Relaxed crystal structures

Ca4Sb5 (I4/mmm), relaxed in PBEsol:
{"group": "I4/mmm", "cell": {"a": 10.489, "c": 4.69}, "sites": [["Sb", "2a", 0, 0, 0], ["Ca", "8h", 0.3299, 0.3299, 0], ["Sb", "8i", 0.2879, 0, 0]]}

Ti4V5 (I4/mmm), relaxed in PBEsol:
{"group": "I4/mmm", "cell": {"a": 7.601, "c": 4.504}, "sites": [["V", "2a", 0, 0, 0], ["Ti", "8h", 0.3306, 0.3306, 0], ["V", "8i", 0.3373, 0, 0]]}

Ca8Sn (I4/mmm), relaxed in r2SCAN:
{"group": "I4/mmm", "cell": {"a": 11.649, "c": 4.966}, "sites": [["Sn", "2a", 0, 0, 0], ["Ca", "8h", 0.3473, 0.3473, 0], ["Ca", "8i", 0.3276, 0, 0]]}

Cr8Mn (I4/mmm), relaxed in r2SCAN:
{"group": "I4/mmm", "cell": {"a": 8.919, "c": 2.971}, "sites": [["Mn", "2a", 0, 0, 0], ["Cr", "8h", 0.3325, 0.3325, 0], ["Cr", "8i", 0.3332, 0, 0]]}

Cr8Mn (I4/mmm), relaxed in PBEsol:
{"group": "I4/mmm", "cell": {"a": 8.434, "c": 2.812}, "sites": [["Mn", "2a", 0, 0, 0], ["Cr", "8h", 0.3332, 0.3332, 0], ["Cr", "8i", 0.3323, 0, 0]]}

Zr5In4 (I4/mmm), relaxed in r2SCAN:
{"group": "I4/mmm", "cell": {"a": 10.664, "c": 3.56}, "sites": [["Zr", "2a", 0, 0, 0], ["In", "8h", 0.3285, 0.3285, 0], ["Zr", "8i", 0.3303, 0, 0]]}

Zr5In4 (I4/mmm), no spin, relaxed in r2SCAN:
{"group": "I4/mmm", "cell": {"a": 9.554, "c": 4.481}, "sites": [["Zr", "2a", 0, 0, 0], ["Zr", "8h", 0.3299, 0.3299, 0], ["In", "8i", 0.3217, 0, 0]]}

Zr8In (I4/mmm), relaxed in r2SCAN:
{"group": "I4/mmm", "cell": {"a": 9.755, "c": 4.351}, "sites": [["In", "2a", 0, 0, 0], ["Zr", "8h", 0.3339, 0.3339, 0], ["Zr", "8i", 0.3334, 0, 0]]}

La8In (I4/mmm), relaxed in r2SCAN:
{"group": "I4/mmm", "cell": {"a": 11.197, "c": 5.124}, "sites": [["In", "2a", 0, 0, 0], ["La", "8h", 0.3407, 0.3407, 0], ["La", "8i", 0.33, 0, 0]]}

Zr8Sn (I4/mmm), relaxed in r2SCAN:
{"group": "I4/mmm", "cell": {"a": 9.738, "c": 4.348}, "sites": [["Sn", "2a", 0, 0, 0], ["Zr", "8h", 0.3351, 0.3351, 0], ["Zr", "8i", 0.332, 0, 0]]}

BaGa8 (I4/mmm), relaxed in r2SCAN:
{"group": "I4/mmm", "cell": {"a": 9.279, "c": 4.537}, "sites": [["Ba", "2a", 0, 0, 0], ["Ga", "8h", 0.3001, 0.3001, 0], ["Ga", "8i", 0.3583, 0, 0]]}

Sc4Zr4In (I4/mmm), relaxed in r2SCAN:
{"group": "I4/mmm", "cell": {"a": 9.855, "c": 4.341}, "sites": [["In", "2a", 0, 0, 0], ["Zr", "8h", 0.3339, 0.3339, 0], ["Sc", "8i", 0.3269, 0, 0]]}
